Relaxed structures from a DFT study of these cases:
- MoF6 adsorbed on amorphous MoO3 with 4.1 OH per nm² (a model of molybdenum's native oxide)
- the reaction MoF6 → MoF5* + F* (with one of the surface's OH pulled off it and onto the Mo, so that the unit has no bond to the surface) on amorphous MoO3 with 4.1 OH per nm² (a model of molybdenum's native oxide)
- the reaction O-H* + MoF6 → O-MoF5* + HF on amorphous MoO3 with 4.1 OH per nm² (a model of molybdenum's native oxide)

They can include metastable forms and reference structures, such as a clean host or a free molecule. Learned potentials proposed many of the starting structures, and made any amorphous part.

A slab (F5H5Mo25O75), relaxed in r2SCAN+rVV10 with the first 43 atoms held:
110
Lattice="13 0 0 -6.5 11.2583 0 0 0 30" pbc="T T F"
O -2.151 4.494 6
O -0.95 9.185 7.229
O 8.567 1.091 7.396
Mo -2.117 4.834 7.626
O -1.539 6.527 7.747
O 6.435 5.624 7.984
O 9.152 5.327 8.115
O -0.499 4.087 8.322
O 10.257 3.019 8.43
O 5.813 8.746 8.506
O 2.169 2.164 8.592
O 3.189 4.625 8.637
Mo -1.074 8.255 8.609
O 0.763 7.199 8.722
Mo 8.963 1.84 8.828
O 2.924 8.847 8.979
O 7.749 3.328 9.081
Mo 7.602 5.463 9.164
O -2.623 8.65 9.317
O 4.824 2.537 9.488
Mo 2.947 3.269 9.6
O 0.022 9.267 9.84
O 9.829 0.616 9.915
O -0.38 1.605 9.937
O 7.693 7.056 9.885
Mo 1.635 8.255 9.87
Mo -0.291 3.282 9.985
O -5.095 9.765 10.029
O 7.378 1.193 10.089
Mo 6.277 8.704 10.109
O -2.503 11.09 10.23
Mo 6.331 2.698 10.397
O 1.331 3.843 10.587
O 6.424 4.612 10.554
O -1.199 6.78 10.633
O 5.244 7.024 10.683
O 5.21 9.742 10.908
Mo -3.538 9.984 10.949
O 9.081 5.018 10.977
O -1.529 3.874 11.064
O 2.178 7.141 11.236
O 3.85 4.557 11.278
O 2.118 9.838 11.312
O 3.063 2.052 11.446
Mo 9.047 0.24 11.625
O 9.129 2.441 11.708
Mo 4.907 5.756 11.89
O -2.712 8.588 11.979
O 5.989 2.441 12.059
Mo 9.69 4.048 12.269
Mo -1.514 7.218 12.262
O -4.081 10.912 12.342
O 7.057 8.398 12.444
O 10.339 0.162 12.679
O 0.131 7.723 12.791
O 7.576 0.528 12.859
O -2.118 5.703 12.926
O 0.916 2.158 12.988
Mo 2.846 1.698 13.141
O 6.112 5.041 13.061
O 3.933 6.651 13.092
Mo 1.956 7.054 13.239
O 11.165 3.072 13.506
O 4.605 0.701 13.566
O 8.637 4.353 13.626
O 3.444 3.093 13.859
O 1.475 5.58 13.911
Mo 6.317 1.167 13.989
Mo -0.436 2.277 14.197
Mo 7.046 8.374 14.177
O -1.974 7.921 14.46
O 2.197 8.188 14.461
O 12.085 0.619 14.747
O 6.583 2.845 14.652
O 7.193 6.652 14.67
O 2.181 0.79 14.845
O -4.528 9.139 14.799
H -2.239 10.64 14.814
Mo 6.741 4.751 14.879
O 5.607 9.214 14.86
O 6.596 0.228 15.345
O 0.055 3.188 15.537
O 3.336 10.587 15.56
O 5.31 4.971 15.695
O -2.428 10.346 15.726
H -0.882 4.696 15.92
O -1.638 5.296 16.085
Mo -2.443 8.353 16.061
Mo 4.905 10.682 16.104
O 7.962 4.68 16.25
Mo -4.291 11.119 16.412
O 10.065 2.909 16.596
O -3.599 6.86 16.567
H 8.462 7.071 16.725
O -5.99 10.746 16.682
Mo 9.81 4.596 16.848
O -1.081 8.131 16.991
F 6.841 7.678 17.065
H 10.64 1.591 17.177
O 11.248 0.787 17.292
O -3.708 9.408 17.404
O 4.895 9.264 17.507
O 2.613 1.007 17.559
F 4.498 6.69 17.899
H -4.341 9.044 18.039
O 9.843 4.799 18.509
Mo 5.624 7.985 18.523
F 6.959 9.123 19.16
F 6.599 6.62 19.315
F 4.642 8.284 20.023

A slab (F5H5Mo25O75), relaxed in r2SCAN+rVV10 with the first 43 atoms held:
110
Lattice="13 0 0 -6.5 11.2583 0 0 0 30" pbc="T T F"
O -2.15 4.494 6
O -0.95 9.185 7.229
O 8.567 1.091 7.396
Mo -2.117 4.834 7.626
O -1.539 6.527 7.747
O 6.435 5.624 7.984
O 9.152 5.327 8.115
O -0.499 4.086 8.322
O 10.257 3.019 8.43
O 5.812 8.746 8.506
O 2.169 2.164 8.592
O 3.189 4.625 8.637
Mo -1.074 8.255 8.609
O 0.763 7.199 8.722
Mo 8.962 1.84 8.828
O 2.924 8.847 8.979
O 7.749 3.328 9.081
Mo 7.602 5.463 9.164
O -2.623 8.65 9.317
O 4.824 2.537 9.488
Mo 2.947 3.269 9.6
O 0.022 9.267 9.84
O 9.829 0.616 9.915
O -0.38 1.605 9.937
O 7.693 7.056 9.885
Mo 1.635 8.255 9.87
Mo -0.29 3.282 9.985
O -5.095 9.765 10.029
O 7.378 1.193 10.089
Mo 6.277 8.704 10.109
O -2.503 11.09 10.23
Mo 6.331 2.698 10.397
O 1.331 3.843 10.587
O 6.424 4.612 10.554
O -1.199 6.78 10.633
O 5.244 7.024 10.683
O 5.21 9.742 10.908
Mo -3.538 9.984 10.949
O 9.081 5.018 10.977
O -1.529 3.874 11.064
O 2.178 7.141 11.236
O 3.85 4.557 11.278
O 2.118 9.838 11.312
O 3.024 2.048 11.465
Mo 9.044 0.241 11.628
O 9.11 2.448 11.734
Mo 4.913 5.757 11.891
O -2.714 8.589 11.969
O 5.975 2.438 12.054
Mo 9.686 4.057 12.276
Mo -1.508 7.228 12.261
O -4.097 10.894 12.347
O 7.053 8.273 12.431
O 10.331 0.175 12.693
O 7.55 0.501 12.836
O 0.139 7.742 12.781
O -2.114 5.718 12.925
O 0.835 2.054 13.013
O 6.132 5.077 13.076
O 3.939 6.66 13.086
Mo 2.795 1.678 13.155
Mo 1.966 7.098 13.238
O 11.182 3.113 13.472
O 4.569 0.726 13.578
O 8.643 4.408 13.629
O 3.333 3.091 13.882
Mo 6.303 1.148 13.978
O 1.491 5.65 13.967
Mo -0.469 2.323 14.248
Mo 6.993 8.361 14.159
O -1.961 7.951 14.434
O 2.239 8.272 14.416
O 6.632 2.816 14.613
O 5.547 9.304 14.736
O 7.007 6.708 14.838
O -4.566 9.098 14.763
H -2.256 10.653 14.83
O 2.137 0.754 14.864
Mo 6.729 4.723 14.902
O 11.982 0.743 14.991
O 6.569 0.199 15.328
O 0.149 3.337 15.446
O 3.233 10.63 15.618
O 5.286 4.819 15.717
O -2.463 10.336 15.73
H -0.77 4.91 15.815
O -1.56 5.448 16.003
Mo -2.429 8.341 16.047
Mo 4.832 10.586 16.06
O 10.232 2.985 16.18
O 7.975 4.657 16.219
Mo -4.332 11.066 16.419
O -3.588 6.832 16.516
Mo 9.91 4.581 16.671
O -6.023 10.645 16.68
H 8.494 7.022 16.779
O -1.059 8.171 16.971
O 4.797 8.885 17.205
O -3.736 9.343 17.383
O 2.539 0.945 17.587
F 7.083 7.764 17.604
O 11.176 0.211 17.678
H -4.466 8.864 17.806
F 4.962 6.312 18.019
H 11.925 0.158 18.295
O 9.983 4.557 18.347
Mo 5.424 7.983 18.597
F 6.094 9.602 19.262
F 3.934 8.087 19.632
F 6.416 7.246 19.98

A slab (F6H6Mo25O75), relaxed in r2SCAN+rVV10 with the first 43 atoms held:
112
Lattice="13 0 0 -6.5 11.2583 0 0 0 30" pbc="T T F"
O -2.15 4.494 6
O -0.95 9.185 7.228
O 8.567 1.091 7.396
Mo -2.117 4.834 7.626
O -1.539 6.527 7.747
O 6.435 5.624 7.984
O 9.152 5.327 8.115
O -0.499 4.086 8.322
O 10.257 3.019 8.43
O 5.812 8.746 8.506
O 2.169 2.164 8.592
O 3.189 4.625 8.637
Mo -1.074 8.255 8.609
O 0.763 7.199 8.722
Mo 8.962 1.84 8.828
O 2.924 8.847 8.979
O 7.749 3.328 9.081
Mo 7.602 5.463 9.164
O -2.623 8.65 9.317
O 4.824 2.537 9.488
Mo 2.947 3.269 9.6
O 0.022 9.267 9.84
O 9.829 0.616 9.915
O -0.38 1.605 9.936
O 7.693 7.056 9.885
Mo 1.635 8.255 9.87
Mo -0.29 3.282 9.985
O -5.095 9.765 10.029
O 7.378 1.193 10.089
Mo 6.277 8.704 10.109
O -2.503 11.09 10.23
Mo 6.331 2.698 10.397
O 1.331 3.843 10.587
O 6.424 4.612 10.554
O -1.199 6.78 10.633
O 5.244 7.024 10.683
O 5.21 9.742 10.908
Mo -3.538 9.984 10.949
O 9.081 5.018 10.977
O -1.529 3.874 11.064
O 2.178 7.141 11.236
O 3.85 4.557 11.278
O 2.118 9.838 11.312
O 3.035 2.046 11.438
Mo 9.028 0.25 11.622
O 9.074 2.449 11.708
Mo 4.91 5.761 11.887
O -2.718 8.586 11.975
O 5.969 2.441 12.054
Mo 9.675 4.039 12.277
Mo -1.513 7.23 12.258
O -4.087 10.9 12.346
O 7.083 8.264 12.386
O 10.321 0.194 12.673
O 7.53 0.495 12.834
O 0.154 7.732 12.773
O -2.136 5.741 12.932
O 0.86 2.063 13.021
Mo 2.757 1.701 13.125
O 6.12 5.115 13.102
O 3.923 6.678 13.072
Mo 1.954 7.08 13.208
O 11.099 3.098 13.495
O 4.565 0.717 13.592
O 8.618 4.402 13.618
O 3.363 3.088 13.852
O 1.508 5.592 13.856
Mo 6.286 1.148 13.977
Mo 7.04 8.372 14.122
Mo -0.517 2.285 14.251
O -1.903 7.999 14.447
O 2.197 8.226 14.454
O 6.608 2.83 14.607
O 5.652 9.286 14.694
O -4.521 9.119 14.762
O 2.164 0.768 14.882
O 11.974 0.758 14.93
Mo 6.747 4.722 14.901
O 7.113 6.706 14.877
H -2.259 10.708 14.899
H 2.857 9.518 15.085
O 6.575 0.211 15.334
O 3.316 10.338 15.428
O 0.051 3.277 15.513
H -0.851 4.724 15.823
O 5.327 4.843 15.756
O -2.474 10.369 15.792
O -1.613 5.326 15.989
H 8.471 6.87 15.962
Mo -2.485 8.36 16.029
O 8.004 4.621 16.224
Mo 4.887 10.461 16.336
F 3.497 6.714 16.44
O -3.65 6.844 16.401
Mo -4.365 11.091 16.415
F 2.639 4.25 16.481
O 10.195 2.924 16.595
F 0.985 6.249 16.581
O -6.093 10.712 16.641
Mo 9.879 4.6 16.797
O -1.207 8.099 17.061
H 10.692 1.466 17.174
O 4.897 9.124 17.338
O -3.822 9.346 17.378
O 10.95 0.551 17.481
O 2.498 0.956 17.594
Mo 2.438 5.713 17.554
H -4.497 8.855 17.859
O 9.936 4.878 18.449
F 3.914 5.202 18.508
F 1.341 4.745 18.651
F 2.245 7.16 18.657
